Relaxed structures from a DFT study of the reaction O-MoCl4* + H2S → O-MoCl3(SH)* + HCl (co-reactant's ligand exchange; following O-H* + MoCl5 → O-MoCl4* + HCl; the grafted Mo is bonded to one O of the surface) on α-cristobalite SiO2(101) with 4.9 single silanols per nm²

They can include metastable forms and reference structures, such as a clean host or a free molecule. Learned potentials proposed many of the starting structures, and made any amorphous part.

A slab (Cl3H16MoO64SSi32, net moment 1 μB), relaxed in r2SCAN+rVV10 with the first 40 atoms held:
117
Lattice="12.8567 0 0 -2.0524 12.6918 0 0 0 25" pbc="T T F"
H 7.08 2.814 6
H 3.353 5.987 6
H -0.375 9.16 6
H 8.755 12.333 6
H 1.73 0.184 6.474
H 10.859 3.357 6.474
H 7.132 6.53 6.474
H 3.405 9.703 6.474
O 5.86 1.102 7.332
O 2.133 4.275 7.332
O 11.262 7.448 7.332
O 7.535 10.621 7.332
Si 6.589 2.542 7.355
Si 2.862 5.715 7.355
Si -0.866 8.888 7.355
Si 8.264 12.061 7.355
Si 2.254 0.294 7.843
O 9.266 0.518 7.774
Si 11.383 3.467 7.843
O 5.539 3.691 7.774
Si 7.656 6.64 7.843
O 1.812 6.864 7.774
Si 3.929 9.813 7.843
O 10.942 10.037 7.774
O 0 2.816 7.898
O 9.129 5.989 7.898
O 5.402 9.162 7.898
O 1.675 12.335 7.898
Si 5.232 0.017 8.345
O 2.383 1.84 8.29
Si 1.505 3.19 8.345
O 11.512 5.013 8.29
Si 10.634 6.363 8.345
O 7.785 8.186 8.29
Si 6.907 9.536 8.345
O 4.058 11.358 8.29
O 7.806 2.577 8.414
O 4.078 5.75 8.414
O 0.351 8.923 8.414
O 9.48 12.096 8.414
Si 1.648 8.062 8.847
Si 10.774 11.24 8.841
Si 9.107 1.718 8.855
O 10.408 2.675 8.863
Si 5.378 4.892 8.856
O 6.68 5.847 8.864
O 2.949 9.022 8.868
O -0.77 12.184 8.868
O 5.266 0.654 9.833
O 1.54 3.829 9.822
O 10.65 7.005 9.826
O 6.948 10.157 9.832
O 8.937 1.131 10.35
O 1.433 7.477 10.338
O 10.525 10.668 10.328
O 5.187 4.329 10.358
O 0.153 2.109 11.232
O 1.839 11.642 11.229
Si 4.658 0.39 11.299
Si 0.906 3.542 11.273
O 9.281 5.309 11.275
Si 10.036 6.739 11.294
O 5.529 8.485 11.278
Si 6.332 9.892 11.295
O -0.132 4.721 11.64
O 5.313 11.093 11.647
O 3.616 1.549 11.699
O 9.012 7.925 11.678
Si 11.085 10.839 11.828
Si 9.455 1.327 11.875
Si 5.712 4.502 11.884
Si 1.973 7.612 11.855
O -0.297 10.164 11.897
O 3.454 7.012 12
O 10.931 0.701 12.082
O 7.186 3.875 12.052
Si 1.225 10.532 12.204
O 9.574 2.887 12.258
O 5.822 6.056 12.313
O 2.087 9.187 12.263
O -1.585 12.385 12.254
O 5.82 0.369 12.418
Si 12.475 1.071 12.363
O 2.084 3.568 12.377
Si 8.72 4.255 12.378
O 11.236 6.767 12.377
Si 4.974 7.425 12.377
O 7.501 9.901 12.408
O 8.415 0.547 12.838
Si 3.397 2.728 12.801
O 4.691 3.693 12.843
Si -0.341 5.866 12.769
O 0.963 6.828 12.836
Si 8.83 9.07 12.815
O 10.108 10.066 12.843
Si 5.108 12.221 12.786
O 1.314 11.232 13.718
O -0.185 1.745 13.83
O 8.827 4.891 13.863
O 5.153 8.025 13.871
H 4.931 8.945 14.06
H 0.685 1.645 14.241
H 9.709 5.034 14.227
O -0.699 5.187 14.2
O 4.906 11.412 14.176
O 3.012 2.121 14.251
O 8.736 8.47 14.31
H -0.341 4.313 14.385
H 8.011 7.874 14.517
H 3.647 1.659 14.813
H 4.479 11.838 14.93
H -1.521 9.811 15.534
Mo 1.101 11.01 15.479
S -0.321 9.199 15.646
Cl 2.652 9.521 16.238
Cl -0.617 12.326 16.208
Cl 4.611 0.031 16.273

A slab (Cl3H16MoO64SSi32, net moment 1 μB), relaxed in r2SCAN+rVV10 with the first 40 atoms held:
117
Lattice="12.8567 0 0 -2.0524 12.6918 0 0 0 25" pbc="T T F"
H 7.08 2.814 6
H 3.353 5.987 6
H -0.375 9.16 6
H 8.755 12.333 6
H 1.73 0.184 6.474
H 10.859 3.357 6.474
H 7.132 6.53 6.474
H 3.405 9.703 6.474
O 5.86 1.102 7.332
O 2.133 4.275 7.332
O 11.262 7.448 7.332
O 7.535 10.621 7.332
Si 6.589 2.542 7.355
Si 2.862 5.715 7.355
Si -0.866 8.888 7.355
Si 8.264 12.061 7.355
Si 2.254 0.294 7.843
O 9.266 0.518 7.774
Si 11.383 3.467 7.843
O 5.539 3.691 7.774
Si 7.656 6.64 7.843
O 1.812 6.864 7.774
Si 3.929 9.813 7.843
O 10.942 10.037 7.774
O 0 2.816 7.898
O 9.129 5.989 7.898
O 5.402 9.162 7.898
O 1.675 12.335 7.898
Si 5.232 0.017 8.345
O 2.383 1.84 8.29
Si 1.505 3.19 8.345
O 11.512 5.013 8.29
Si 10.634 6.363 8.345
O 7.785 8.186 8.29
Si 6.907 9.536 8.345
O 4.058 11.358 8.29
O 7.806 2.577 8.414
O 4.078 5.75 8.414
O 0.351 8.923 8.414
O 9.48 12.096 8.414
Si 1.648 8.062 8.848
Si 10.774 11.24 8.841
Si 9.107 1.718 8.855
O 10.408 2.675 8.863
Si 5.378 4.892 8.856
O 6.68 5.847 8.864
O 2.949 9.022 8.868
O -0.77 12.184 8.867
O 5.267 0.654 9.833
O 1.539 3.829 9.823
O 10.649 7.005 9.826
O 6.949 10.159 9.83
O 8.939 1.13 10.349
O 1.436 7.478 10.339
O 10.524 10.666 10.327
O 5.185 4.329 10.358
O 0.151 2.111 11.235
O 1.833 11.645 11.228
Si 4.656 0.39 11.298
Si 0.905 3.544 11.275
O 9.282 5.311 11.279
Si 10.036 6.742 11.295
O 5.53 8.486 11.274
Si 6.33 9.894 11.292
O -0.13 4.725 11.643
O 5.309 11.094 11.642
O 3.617 1.553 11.697
O 9.012 7.928 11.678
Si 11.083 10.838 11.828
Si 9.454 1.326 11.876
Si 5.712 4.503 11.883
Si 1.974 7.616 11.857
O -0.299 10.162 11.897
O 7.186 3.874 12.049
O 3.455 7.017 12.006
O 10.93 0.702 12.087
Si 1.221 10.534 12.204
O 9.573 2.887 12.257
O 5.823 6.057 12.311
O 2.087 9.192 12.262
O -1.586 12.384 12.25
O 5.816 0.366 12.42
Si 12.475 1.071 12.365
O 2.083 3.568 12.379
Si 8.719 4.254 12.379
O 11.237 6.771 12.377
Si 4.978 7.427 12.377
O 7.498 9.905 12.405
O 8.412 0.547 12.836
Si 3.398 2.73 12.801
O 4.691 3.695 12.844
Si -0.34 5.871 12.771
O 0.963 6.833 12.837
Si 8.826 9.073 12.815
O 10.106 10.067 12.844
Si 5.106 12.22 12.784
O 1.308 11.236 13.716
O -0.181 1.739 13.833
O 8.82 4.885 13.866
O 5.167 8.031 13.869
H 4.934 8.947 14.059
H 0.692 1.645 14.239
O 3.015 2.119 14.25
H 9.698 5.044 14.231
O -0.699 5.196 14.202
O 4.909 11.406 14.173
O 8.724 8.473 14.308
H -0.335 4.327 14.396
H 7.967 7.919 14.523
H 3.654 1.662 14.812
H 4.483 11.829 14.929
Mo 1.116 11.012 15.48
H -1.506 9.82 15.574
S -0.307 9.207 15.682
Cl 2.675 9.507 16.195
Cl -0.593 12.338 16.218
Cl 4.636 0.017 16.28

A slab (Cl3H16MoO64SSi32, net moment 1 μB), relaxed in r2SCAN+rVV10 with the first 40 atoms held:
117
Lattice="12.8567 0 0 -2.0524 12.6918 0 0 0 25" pbc="T T F"
H 7.08 2.814 6
H 3.353 5.987 6
H -0.375 9.16 6
H 8.755 12.333 6
H 1.73 0.184 6.474
H 10.859 3.357 6.474
H 7.132 6.53 6.474
H 3.405 9.703 6.474
O 5.86 1.102 7.332
O 2.133 4.275 7.332
O 11.262 7.448 7.332
O 7.535 10.621 7.332
Si 6.589 2.542 7.355
Si 2.862 5.715 7.355
Si -0.866 8.888 7.355
Si 8.264 12.061 7.355
Si 2.254 0.294 7.843
O 9.266 0.518 7.774
Si 11.383 3.467 7.843
O 5.539 3.691 7.774
Si 7.656 6.64 7.843
O 1.812 6.864 7.774
Si 3.929 9.813 7.843
O 10.942 10.037 7.774
O 0 2.816 7.898
O 9.129 5.989 7.898
O 5.402 9.162 7.898
O 1.675 12.335 7.898
Si 5.232 0.017 8.345
O 2.383 1.84 8.29
Si 1.505 3.19 8.345
O 11.512 5.013 8.29
Si 10.634 6.363 8.345
O 7.785 8.186 8.29
Si 6.907 9.536 8.345
O 4.058 11.358 8.29
O 7.806 2.577 8.414
O 4.078 5.75 8.414
O 0.351 8.923 8.414
O 9.48 12.096 8.414
Si 10.775 11.239 8.837
Si 9.105 1.717 8.852
O 10.409 2.671 8.864
Si 5.381 4.894 8.851
O 6.68 5.852 8.861
Si 1.649 8.065 8.85
O 2.95 9.025 8.866
O -0.772 12.187 8.869
O 1.548 3.809 9.834
O 10.653 7.018 9.82
O 6.957 10.185 9.819
O 5.22 0.606 9.854
O 8.918 1.125 10.343
O 5.219 4.322 10.348
O 1.454 7.495 10.349
O 10.528 10.64 10.312
O 5.532 8.512 11.235
O 0.207 2.115 11.32
Si 0.954 3.55 11.309
O 9.355 5.278 11.266
Si 10.067 6.728 11.295
Si 6.341 9.911 11.279
Si 4.68 0.418 11.363
O 1.858 11.68 11.476
O 3.662 1.605 11.743
O -0.105 4.715 11.658
O 9.01 7.879 11.704
O 5.32 11.104 11.653
Si 9.498 1.302 11.846
Si -1.746 10.793 11.803
Si 5.78 4.532 11.856
Si 2.012 7.616 11.863
O -0.271 10.124 11.861
O 10.967 0.64 11.975
O 7.244 3.88 12.025
O 3.498 7.016 11.987
O 9.631 2.856 12.243
O 5.91 6.097 12.238
O -1.559 12.338 12.233
Si 5.022 7.435 12.336
O 2.11 9.178 12.321
Si 1.209 10.504 12.344
O 5.916 0.456 12.399
Si 12.494 1.015 12.351
O 2.136 3.605 12.406
Si 8.782 4.228 12.366
O 11.279 6.779 12.361
O 7.515 9.899 12.384
Si 3.478 2.802 12.837
O 4.747 3.791 12.838
Si -0.307 5.875 12.771
O 1.021 6.797 12.834
Si 8.832 9.056 12.806
O 10.122 10.032 12.817
Si 5.154 12.25 12.777
O 8.5 0.522 12.853
O -0.179 1.639 13.844
O 5.228 8.029 13.833
O 8.893 4.853 13.855
O 1.122 11.027 13.926
H 4.958 8.933 14.03
H 9.776 5.005 14.215
O -0.697 5.232 14.211
O 4.923 11.444 14.172
O 3.386 2.263 14.349
O 8.715 8.515 14.323
H -0.186 4.482 14.526
H 12.605 1.019 14.579
H 2.68 1.679 14.636
H 7.948 7.983 14.553
H 4.767 11.938 14.98
Cl -0.395 8.618 15.147
H 10.424 10.307 15.397
Mo 0.413 10.721 15.568
S -1.777 11.398 15.846
Cl 2.878 0.102 16.533
Cl 1.702 9.818 17.207
